Relaxed structures from a DFT study of a neutral In atom on Si's site in clean Si(001)-2×1, with its top layer of Ge

They can include metastable forms and reference structures, such as a clean host or a free molecule. Learned potentials proposed many of the starting structures, and made any amorphous part.

A slab (Ge16H32InSi207, net moment 1 μB), relaxed in r2SCAN+rVV10 with the first 64 atoms held:
256
Lattice="15.3748 0 0 0 15.3748 0 0 0 32.5" pbc="T T F"
H 1.133 1.922 6
H 2.711 1.922 6
H 4.977 1.922 6
H 6.554 1.922 6
H 8.82 1.922 6
H 10.398 1.922 6
H 12.664 1.922 6
H 14.242 1.922 6
H 1.133 5.766 6
H 2.711 5.766 6
H 4.977 5.766 6
H 6.554 5.766 6
H 8.82 5.766 6
H 10.398 5.766 6
H 12.664 5.766 6
H 14.242 5.766 6
H 1.133 9.609 6
H 2.711 9.609 6
H 4.977 9.609 6
H 6.554 9.609 6
H 8.82 9.609 6
H 10.398 9.609 6
H 12.664 9.609 6
H 14.242 9.609 6
H 1.133 13.453 6
H 2.711 13.453 6
H 4.977 13.453 6
H 6.554 13.453 6
H 8.82 13.453 6
H 10.398 13.453 6
H 12.664 13.453 6
H 14.242 13.453 6
Si 0 1.922 6.968
Si 3.844 1.922 6.968
Si 7.687 1.922 6.968
Si 11.531 1.922 6.968
Si 0 5.766 6.968
Si 3.844 5.766 6.968
Si 7.687 5.766 6.968
Si 11.531 5.766 6.968
Si 0 9.609 6.968
Si 3.844 9.609 6.968
Si 7.687 9.609 6.968
Si 11.531 9.609 6.968
Si 0 13.453 6.968
Si 3.844 13.453 6.968
Si 7.687 13.453 6.968
Si 11.531 13.453 6.968
Si 0 0 8.327
Si 3.844 0 8.327
Si 7.687 0 8.327
Si 11.531 0 8.327
Si 0 3.844 8.327
Si 3.844 3.844 8.327
Si 7.687 3.844 8.327
Si 11.531 3.844 8.327
Si 0 7.687 8.327
Si 3.844 7.687 8.327
Si 7.687 7.687 8.327
Si 11.531 7.687 8.327
Si 0 11.531 8.327
Si 3.844 11.531 8.327
Si 7.687 11.531 8.327
Si 11.531 11.531 8.327
Si 1.922 0 9.682
Si 5.765 0 9.686
Si 9.609 0 9.682
Si 13.453 0.001 9.686
Si 1.922 3.844 9.682
Si 5.766 3.844 9.687
Si 9.609 3.844 9.682
Si 13.453 3.844 9.687
Si 1.922 7.687 9.682
Si 5.765 7.687 9.687
Si 9.609 7.687 9.682
Si 13.453 7.688 9.687
Si 1.922 11.531 9.682
Si 5.766 11.531 9.686
Si 9.609 11.531 9.682
Si 13.453 11.53 9.686
Si 1.922 1.922 11.038
Si 5.766 1.922 11.047
Si 9.609 1.922 11.038
Si 13.453 1.922 11.048
Si 1.922 5.766 11.038
Si 5.766 5.766 11.047
Si 9.61 5.766 11.038
Si 13.453 5.766 11.047
Si 1.922 9.609 11.038
Si 5.766 9.609 11.047
Si 9.61 9.609 11.038
Si 13.453 9.609 11.048
Si 1.922 13.453 11.039
Si 5.766 13.453 11.046
Si 9.61 13.453 11.039
Si 13.453 13.453 11.042
Si 0.006 1.922 12.403
Si 3.839 1.922 12.401
Si 7.692 1.922 12.401
Si 11.525 1.922 12.402
Si 0.005 5.766 12.402
Si 3.839 5.766 12.401
Si 7.693 5.765 12.401
Si 11.526 5.766 12.401
Si 0.006 9.609 12.402
Si 3.839 9.609 12.401
Si 7.692 9.609 12.401
Si 11.525 9.609 12.403
Si 0.002 13.453 12.398
Si 3.84 13.453 12.401
Si 7.691 13.453 12.401
Si 11.529 13.453 12.398
Si 3.839 0.001 13.76
Si 7.698 0 13.761
Si 0.005 3.844 13.762
Si 3.832 3.844 13.76
Si 7.694 3.843 13.761
Si 11.52 3.844 13.761
Si 0.011 7.687 13.761
Si 3.838 7.688 13.76
Si 7.7 7.687 13.76
Si 11.526 7.687 13.762
Si 0.002 11.533 13.758
Si 3.833 11.531 13.761
Si 7.692 11.53 13.76
Si 11.522 11.533 13.759
Si 0.009 15.373 13.759
Si 11.529 15.373 13.758
Si 5.769 0.002 15.105
Si 13.457 0.005 15.104
Si 1.919 3.845 15.138
Si 5.762 3.844 15.101
Si 9.606 3.843 15.137
Si 13.449 3.845 15.104
Si 1.925 7.689 15.137
Si 5.769 7.688 15.101
Si 9.613 7.687 15.138
Si 13.457 7.687 15.104
Si 1.916 11.539 15.132
Si 5.762 11.53 15.105
Si 9.606 11.535 15.133
Si 13.449 11.527 15.104
Si 1.925 15.371 15.132
Si 9.616 15.368 15.131
Si 13.453 13.453 16.448
Si 1.916 1.917 16.496
Si 5.766 1.926 16.459
Si 9.619 1.913 16.493
Si 13.455 1.927 16.461
Si 1.923 5.767 16.506
Si 5.766 5.766 16.454
Si 9.608 5.764 16.506
Si 13.453 5.766 16.457
Si 1.912 9.618 16.494
Si 5.766 9.605 16.46
Si 9.616 9.615 16.496
Si 13.451 9.605 16.46
Si 1.93 13.455 16.507
Si 5.766 13.453 16.459
Si 9.602 13.452 16.507
Si 3.858 1.921 17.829
Si 7.677 1.909 17.824
Si 11.556 1.927 17.843
Si 15.353 1.929 17.844
Si 3.872 5.769 17.839
Si 7.659 5.762 17.839
Si 11.556 5.765 17.84
Si 15.35 5.768 17.84
Si 3.855 9.624 17.824
Si 7.674 9.611 17.83
Si 11.553 9.604 17.845
Si 15.349 9.606 17.842
Si 11.555 13.449 17.828
Si 15.351 13.459 17.828
Si 3.878 13.455 17.851
Si 7.653 13.452 17.851
Si 3.876 0.01 19.209
Si 7.622 0.004 19.213
Si 15.319 0 19.193
Si 3.892 3.839 19.194
Si 7.68 3.826 19.185
Si 11.587 3.851 19.207
Si 15.364 3.853 19.207
Si 3.851 7.705 19.186
Si 7.64 7.692 19.195
Si 11.543 7.68 19.207
Si 15.319 7.682 19.207
Si 3.909 11.528 19.214
Si 7.656 11.522 19.209
Si 11.587 11.533 19.193
Si 15.351 11.539 19.184
Si 11.555 15.368 19.184
Si 1.904 0.012 20.469
Si 1.95 3.875 20.501
Si 9.63 3.854 20.492
Si 1.901 7.681 20.492
Si 9.583 7.658 20.501
Si 1.937 11.541 20.464
Si 9.628 11.522 20.469
Si 9.594 15.366 20.464
Si 5.795 3.764 20.567
Si 13.481 3.847 20.637
Si 13.425 7.686 20.637
Si 5.737 7.775 20.567
Si 13.478 11.544 20.623
Si 13.428 15.365 20.624
Si 5.741 0.011 20.671
Si 5.791 11.523 20.672
Si 1.922 1.933 21.809
Si 9.618 1.913 21.797
Si 1.914 9.62 21.799
Si 9.61 9.6 21.809
Si 9.609 13.446 21.808
Si 1.922 13.462 21.806
Si 1.891 5.783 21.887
Si 9.642 5.75 21.889
Si 13.456 1.908 22.002
Si 13.454 5.767 22.033
Si 13.45 9.625 22.001
Si 13.453 13.454 22.028
Si 5.769 1.941 22.086
Si 5.763 9.593 22.091
Si 5.766 13.455 22.061
In 5.768 5.764 22.226
Si 0.063 1.807 23.276
Si 7.807 1.856 23.318
Si 11.477 2.022 23.281
Si 3.741 2.065 23.339
Si 11.513 5.607 23.335
Si 0.021 5.925 23.334
Si 0.053 9.51 23.282
Si 7.793 9.474 23.34
Si 3.724 9.684 23.321
Si 11.468 9.725 23.275
Si 3.762 13.308 23.316
Si 11.46 13.308 23.304
Si 0.072 13.599 23.303
Si 7.768 13.607 23.318
Si 3.607 5.608 23.532
Si 7.926 5.94 23.533
Ge 0.931 11.548 24.115
Ge 8.647 11.551 24.112
Ge 2.886 15.364 24.111
Ge 10.6 15.36 24.115
Ge 0.845 3.855 24.167
Ge 8.783 3.856 24.223
Ge 2.746 7.686 24.229
Ge 10.689 7.678 24.168
Ge 0.509 0.024 24.909
Ge 8.227 0.033 24.926
Ge 11.169 3.785 24.942
Ge 0.359 7.748 24.943
Ge 3.304 11.508 24.927
Ge 11.023 11.508 24.909
Ge 3.162 3.762 25.057
Ge 8.374 7.779 25.062

A slab (Ge16H32InSi207, net moment 1 μB), relaxed in r2SCAN+rVV10 with the first 64 atoms held:
256
Lattice="15.3748 0 0 0 15.3748 0 0 0 32.5" pbc="T T F"
H 1.133 1.922 6
H 2.711 1.922 6
H 4.977 1.922 6
H 6.554 1.922 6
H 8.82 1.922 6
H 10.398 1.922 6
H 12.664 1.922 6
H 14.242 1.922 6
H 1.133 5.766 6
H 2.711 5.766 6
H 4.977 5.766 6
H 6.554 5.766 6
H 8.82 5.766 6
H 10.398 5.766 6
H 12.664 5.766 6
H 14.242 5.766 6
H 1.133 9.609 6
H 2.711 9.609 6
H 4.977 9.609 6
H 6.554 9.609 6
H 8.82 9.609 6
H 10.398 9.609 6
H 12.664 9.609 6
H 14.242 9.609 6
H 1.133 13.453 6
H 2.711 13.453 6
H 4.977 13.453 6
H 6.554 13.453 6
H 8.82 13.453 6
H 10.398 13.453 6
H 12.664 13.453 6
H 14.242 13.453 6
Si 0 1.922 6.968
Si 3.844 1.922 6.968
Si 7.687 1.922 6.968
Si 11.531 1.922 6.968
Si 0 5.766 6.968
Si 3.844 5.766 6.968
Si 7.687 5.766 6.968
Si 11.531 5.766 6.968
Si 0 9.609 6.968
Si 3.844 9.609 6.968
Si 7.687 9.609 6.968
Si 11.531 9.609 6.968
Si 0 13.453 6.968
Si 3.844 13.453 6.968
Si 7.687 13.453 6.968
Si 11.531 13.453 6.968
Si 0 0 8.327
Si 3.844 0 8.327
Si 7.687 0 8.327
Si 11.531 0 8.327
Si 0 3.844 8.327
Si 3.844 3.844 8.327
Si 7.687 3.844 8.327
Si 11.531 3.844 8.327
Si 0 7.687 8.327
Si 3.844 7.687 8.327
Si 7.687 7.687 8.327
Si 11.531 7.687 8.327
Si 0 11.531 8.327
Si 3.844 11.531 8.327
Si 7.687 11.531 8.327
Si 11.531 11.531 8.327
Si 1.922 0 9.681
Si 5.766 0 9.688
Si 9.609 0 9.682
Si 13.453 0 9.688
Si 1.922 3.845 9.681
Si 5.765 3.844 9.687
Si 9.609 3.844 9.682
Si 13.453 3.844 9.687
Si 1.922 7.686 9.68
Si 5.766 7.687 9.687
Si 9.609 7.687 9.681
Si 13.453 7.687 9.687
Si 1.921 11.529 9.68
Si 5.765 11.531 9.687
Si 9.609 11.53 9.681
Si 13.453 11.531 9.688
Si 1.922 1.924 11.036
Si 5.766 1.923 11.048
Si 9.609 1.923 11.038
Si 13.453 1.923 11.048
Si 1.922 5.766 11.038
Si 5.766 5.766 11.049
Si 9.609 5.766 11.038
Si 13.453 5.766 11.049
Si 1.922 9.607 11.036
Si 5.766 9.609 11.047
Si 9.609 9.608 11.037
Si 13.453 9.609 11.048
Si 1.922 13.451 11.034
Si 5.765 13.453 11.049
Si 9.609 13.452 11.037
Si 13.453 13.453 11.049
Si 0.007 1.925 12.4
Si 3.837 1.924 12.401
Si 7.693 1.922 12.402
Si 11.525 1.924 12.402
Si 0.007 5.766 12.402
Si 3.837 5.767 12.402
Si 7.694 5.766 12.403
Si 11.525 5.767 12.403
Si 0.007 9.607 12.4
Si 3.837 9.607 12.399
Si 7.694 9.607 12.401
Si 11.525 9.609 12.401
Si 0.009 13.453 12.4
Si 3.835 13.45 12.399
Si 7.695 13.451 12.402
Si 11.524 13.453 12.402
Si 0.01 0.002 13.756
Si 3.825 -0.001 13.755
Si 7.694 -0.001 13.759
Si 11.518 0.001 13.759
Si 0.012 3.845 13.762
Si 3.837 3.846 13.762
Si 7.701 3.844 13.761
Si 11.524 3.846 13.763
Si 0.006 7.687 13.763
Si 3.832 7.689 13.763
Si 7.695 7.687 13.763
Si 11.518 7.688 13.762
Si 0.016 11.529 13.756
Si 3.837 11.527 13.758
Si 7.702 11.528 13.76
Si 11.525 11.53 13.76
Si 1.917 0.006 15.142
Si 9.605 0.002 15.139
Si 13.453 0.002 15.091
Si 1.925 3.848 15.141
Si 5.77 3.844 15.1
Si 9.612 3.845 15.142
Si 13.456 3.847 15.103
Si 1.919 7.69 15.142
Si 5.762 7.686 15.103
Si 9.606 7.687 15.144
Si 13.448 7.688 15.102
Si 1.927 11.53 15.138
Si 5.77 11.523 15.096
Si 9.614 11.527 15.141
Si 13.461 11.531 15.093
Si 5.755 15.366 15.088
Si 5.755 1.911 16.435
Si 13.452 1.92 16.445
Si 13.455 9.613 16.448
Si 5.761 13.445 16.44
Si 13.462 13.456 16.437
Si 1.917 1.93 16.513
Si 9.607 1.924 16.51
Si 1.921 5.769 16.51
Si 5.768 5.765 16.455
Si 9.609 5.766 16.512
Si 13.448 5.769 16.457
Si 1.925 9.611 16.512
Si 5.773 9.607 16.458
Si 9.612 9.606 16.516
Si 1.923 13.454 16.502
Si 9.611 13.452 16.502
Si 3.874 1.923 17.837
Si 7.64 1.907 17.82
Si 11.564 1.925 17.836
Si 15.336 1.937 17.842
Si 3.873 5.766 17.84
Si 7.66 5.762 17.846
Si 11.556 5.768 17.849
Si 15.344 5.777 17.841
Si 3.88 9.608 17.841
Si 11.568 9.61 17.842
Si 15.345 9.621 17.839
Si 7.652 13.438 17.823
Si 3.872 13.45 17.833
Si 11.572 13.458 17.818
Si 15.35 13.46 17.832
Si 7.664 9.6 17.855
Si 15.349 0.008 19.189
Si 3.868 3.845 19.201
Si 7.598 3.823 19.178
Si 11.543 3.842 19.203
Si 15.289 3.862 19.206
Si 3.917 7.686 19.202
Si 7.678 7.673 19.223
Si 11.602 7.69 19.21
Si 15.347 7.702 19.199
Si 3.877 11.532 19.198
Si 7.636 11.531 19.205
Si 11.574 11.546 19.184
Si 15.314 11.544 19.199
Si 3.905 15.372 19.192
Si 7.651 15.356 19.176
Si 11.598 15.37 19.185
Si 9.55 3.742 20.417
Si 9.622 15.317 20.431
Si 1.943 0.005 20.459
Si 1.89 3.842 20.454
Si 1.947 7.701 20.456
Si 9.653 7.748 20.477
Si 1.905 11.534 20.463
Si 9.615 11.555 20.456
Si 13.48 0.011 20.633
Si 5.748 11.532 20.647
Si 13.432 11.553 20.646
Si 5.789 15.364 20.634
Si 5.741 3.847 20.656
Si 13.407 3.874 20.669
Si 5.797 7.691 20.66
Si 13.483 7.71 20.661
Si 9.621 1.845 21.733
Si 1.916 1.925 21.805
Si 1.911 5.771 21.774
Si 1.929 9.615 21.81
Si 9.619 9.658 21.78
Si 9.62 13.447 21.818
Si 1.925 13.459 21.798
Si 5.742 1.913 22.022
Si 13.456 1.933 22.021
Si 5.774 9.613 22.042
Si 13.453 9.638 22.044
Si 5.768 13.453 22.041
Si 13.456 13.477 22.039
In 9.585 5.685 22.053
Si 5.697 5.771 22.063
Si 13.493 5.804 22.08
Si 11.428 1.861 23.222
Si 7.773 1.952 23.225
Si 3.758 1.79 23.312
Si 0.068 2.064 23.307
Si 0.118 5.654 23.295
Si 3.707 5.902 23.291
Si 3.777 9.481 23.312
Si 11.443 9.566 23.294
Si 7.798 9.709 23.257
Si 0.079 9.758 23.312
Si 0.083 13.342 23.299
Si 7.766 13.297 23.314
Si 3.766 13.582 23.301
Si 11.469 13.663 23.323
Si 11.725 6.053 23.625
Si 7.427 5.761 23.662
Ge 0.937 0.017 24.116
Ge 2.887 3.84 24.114
Ge 0.952 7.712 24.12
Ge 2.91 11.531 24.117
Ge 10.583 11.618 24.11
Ge 8.666 15.329 24.133
Ge 10.857 3.983 24.157
Ge 8.57 7.68 24.229
Ge 8.411 3.825 24.589
Ge 11.044 0.108 24.917
Ge 0.515 3.858 24.915
Ge 3.325 7.689 24.922
Ge 8.208 11.494 24.91
Ge 0.532 11.552 24.917
Ge 3.315 15.371 24.92
Ge 10.991 7.882 25.043

A slab (Ge16H32InSi207, net moment 1 μB), relaxed in r2SCAN+rVV10 with the first 64 atoms held:
256
Lattice="15.3748 0 0 0 15.3748 0 0 0 32.5" pbc="T T F"
H 1.133 1.922 6
H 2.711 1.922 6
H 4.977 1.922 6
H 6.554 1.922 6
H 8.82 1.922 6
H 10.398 1.922 6
H 12.664 1.922 6
H 14.242 1.922 6
H 1.133 5.766 6
H 2.711 5.766 6
H 4.977 5.766 6
H 6.554 5.766 6
H 8.82 5.766 6
H 10.398 5.766 6
H 12.664 5.766 6
H 14.242 5.766 6
H 1.133 9.609 6
H 2.711 9.609 6
H 4.977 9.609 6
H 6.554 9.609 6
H 8.82 9.609 6
H 10.398 9.609 6
H 12.664 9.609 6
H 14.242 9.609 6
H 1.133 13.453 6
H 2.711 13.453 6
H 4.977 13.453 6
H 6.554 13.453 6
H 8.82 13.453 6
H 10.398 13.453 6
H 12.664 13.453 6
H 14.242 13.453 6
Si 0 1.922 6.968
Si 3.844 1.922 6.968
Si 7.687 1.922 6.968
Si 11.531 1.922 6.968
Si 0 5.766 6.968
Si 3.844 5.766 6.968
Si 7.687 5.766 6.968
Si 11.531 5.766 6.968
Si 0 9.609 6.968
Si 3.844 9.609 6.968
Si 7.687 9.609 6.968
Si 11.531 9.609 6.968
Si 0 13.453 6.968
Si 3.844 13.453 6.968
Si 7.687 13.453 6.968
Si 11.531 13.453 6.968
Si 0 0 8.327
Si 3.844 0 8.327
Si 7.687 0 8.327
Si 11.531 0 8.327
Si 0 3.844 8.327
Si 3.844 3.844 8.327
Si 7.687 3.844 8.327
Si 11.531 3.844 8.327
Si 0 7.687 8.327
Si 3.844 7.687 8.327
Si 7.687 7.687 8.327
Si 11.531 7.687 8.327
Si 0 11.531 8.327
Si 3.844 11.531 8.327
Si 7.687 11.531 8.327
Si 11.531 11.531 8.327
Si 1.921 0.002 9.68
Si 5.765 0 9.687
Si 9.609 0.001 9.681
Si 13.453 0 9.687
Si 1.922 3.845 9.68
Si 5.766 3.844 9.687
Si 9.609 3.844 9.681
Si 13.453 3.844 9.687
Si 1.922 7.686 9.681
Si 5.765 7.687 9.687
Si 9.609 7.687 9.682
Si 13.453 7.687 9.687
Si 1.922 11.531 9.681
Si 5.766 11.531 9.688
Si 9.609 11.531 9.682
Si 13.453 11.531 9.688
Si 1.922 1.924 11.036
Si 5.766 1.922 11.048
Si 9.609 1.923 11.037
Si 13.453 1.922 11.048
Si 1.922 5.765 11.038
Si 5.766 5.765 11.049
Si 9.609 5.765 11.038
Si 13.453 5.765 11.049
Si 1.922 9.607 11.036
Si 5.766 9.608 11.048
Si 9.609 9.608 11.038
Si 13.453 9.608 11.048
Si 1.922 13.455 11.034
Si 5.765 13.453 11.049
Si 9.609 13.453 11.037
Si 13.453 13.453 11.049
Si 0.007 1.923 12.4
Si 3.837 1.924 12.399
Si 7.694 1.923 12.402
Si 11.525 1.923 12.401
Si 0.006 5.764 12.402
Si 3.838 5.764 12.402
Si 7.694 5.764 12.402
Si 11.525 5.765 12.403
Si 0.007 9.606 12.4
Si 3.837 9.608 12.401
Si 7.693 9.608 12.402
Si 11.525 9.608 12.402
Si 0.008 13.453 12.4
Si 3.835 13.456 12.399
Si 7.694 13.454 12.401
Si 11.524 13.454 12.402
Si 0.016 0.001 13.757
Si 3.837 0.005 13.758
Si 7.702 0.002 13.76
Si 11.524 0.002 13.76
Si 0.006 3.843 13.763
Si 3.832 3.843 13.763
Si 7.694 3.843 13.763
Si 11.518 3.844 13.762
Si 0.012 7.684 13.762
Si 3.837 7.685 13.762
Si 7.7 7.686 13.761
Si 11.524 7.686 13.763
Si 0.01 11.529 13.756
Si 3.825 11.533 13.755
Si 7.694 11.531 13.759
Si 11.517 11.531 13.759
Si 1.927 0.001 15.139
Si 5.77 0.008 15.096
Si 9.614 0.004 15.142
Si 13.46 0 15.093
Si 1.919 3.84 15.142
Si 5.762 3.845 15.103
Si 9.606 3.843 15.144
Si 13.448 3.843 15.102
Si 1.925 7.683 15.141
Si 5.769 7.687 15.1
Si 9.612 7.686 15.142
Si 13.456 7.684 15.102
Si 1.917 11.525 15.142
Si 5.755 11.54 15.089
Si 9.605 11.529 15.14
Si 13.453 11.529 15.09
Si 13.455 1.919 16.448
Si 5.755 9.62 16.434
Si 13.452 9.612 16.444
Si 5.761 13.461 16.441
Si 13.462 13.451 16.438
Si 1.924 1.92 16.512
Si 5.773 1.924 16.457
Si 9.611 1.925 16.516
Si 1.92 5.761 16.51
Si 5.767 5.766 16.456
Si 9.609 5.764 16.512
Si 13.448 5.763 16.458
Si 1.917 9.6 16.513
Si 9.607 9.607 16.51
Si 1.923 13.451 16.502
Si 9.61 13.454 16.503
Si 3.879 1.922 17.841
Si 11.567 1.921 17.841
Si 15.344 1.91 17.838
Si 3.873 5.763 17.841
Si 7.659 5.769 17.846
Si 11.556 5.763 17.849
Si 15.343 5.755 17.842
Si 3.874 9.607 17.837
Si 7.639 9.624 17.82
Si 11.565 9.606 17.835
Si 15.336 9.594 17.841
Si 11.572 13.448 17.819
Si 15.35 13.446 17.833
Si 3.872 13.455 17.834
Si 7.652 13.469 17.824
Si 7.663 1.931 17.855
Si 3.877 -0.001 19.199
Si 7.636 0.001 19.206
Si 3.917 3.844 19.202
Si 11.601 3.841 19.211
Si 15.346 3.829 19.199
Si 7.677 3.857 19.223
Si 3.867 7.685 19.201
Si 7.598 7.708 19.177
Si 11.543 7.69 19.202
Si 15.288 7.669 19.207
Si 3.905 11.532 19.192
Si 7.65 11.55 19.176
Si 11.598 11.535 19.185
Si 15.349 11.522 19.189
Si 11.574 15.36 19.184
Si 15.315 15.362 19.199
Si 9.55 7.792 20.415
Si 9.622 11.591 20.431
Si 1.946 3.829 20.456
Si 9.651 3.784 20.477
Si 1.889 7.69 20.454
Si 1.943 11.526 20.459
Si 1.905 15.372 20.463
Si 9.616 15.356 20.457
Si 5.788 11.541 20.634
Si 13.48 11.52 20.633
Si 5.749 15.372 20.648
Si 13.433 15.353 20.646
Si 5.796 3.838 20.66
Si 13.482 3.821 20.661
Si 5.74 7.681 20.656
Si 13.406 7.656 20.669
Si 9.62 9.688 21.733
Si 1.927 1.916 21.812
Si 9.621 1.876 21.785
Si 1.91 5.76 21.773
Si 1.915 9.606 21.806
Si 1.925 13.447 21.798
Si 9.621 13.462 21.815
Si 5.775 1.916 22.044
Si 13.453 1.893 22.044
Si 5.739 9.616 22.021
Si 13.456 9.597 22.022
Si 13.456 13.429 22.038
Si 5.769 13.451 22.041
Si 13.492 5.726 22.08
Si 5.696 5.757 22.063
In 9.589 5.851 22.05
Si 7.77 9.573 23.224
Si 11.428 9.671 23.224
Si 0.078 1.771 23.313
Si 7.798 1.817 23.261
Si 3.776 2.05 23.312
Si 11.445 1.968 23.298
Si 3.705 5.629 23.291
Si 0.117 5.875 23.294
Si 0.067 9.465 23.307
Si 3.757 9.741 23.313
Si 11.469 13.244 23.321
Si 3.766 13.324 23.302
Si 0.083 13.562 23.299
Si 7.768 13.601 23.312
Si 11.725 5.47 23.625
Si 7.43 5.758 23.657
Ge 2.909 0 24.118
Ge 0.95 3.817 24.121
Ge 2.885 7.691 24.115
Ge 0.936 11.512 24.117
Ge 8.663 11.568 24.134
Ge 10.586 15.29 24.11
Ge 8.573 3.842 24.239
Ge 10.863 7.545 24.153
Ge 8.417 7.694 24.574
Ge 8.21 0.028 24.91
Ge 3.323 3.842 24.923
Ge 0.513 7.67 24.916
Ge 11.042 11.425 24.917
Ge 3.315 11.535 24.921
Ge 0.531 15.352 24.918
Ge 10.999 3.647 25.055
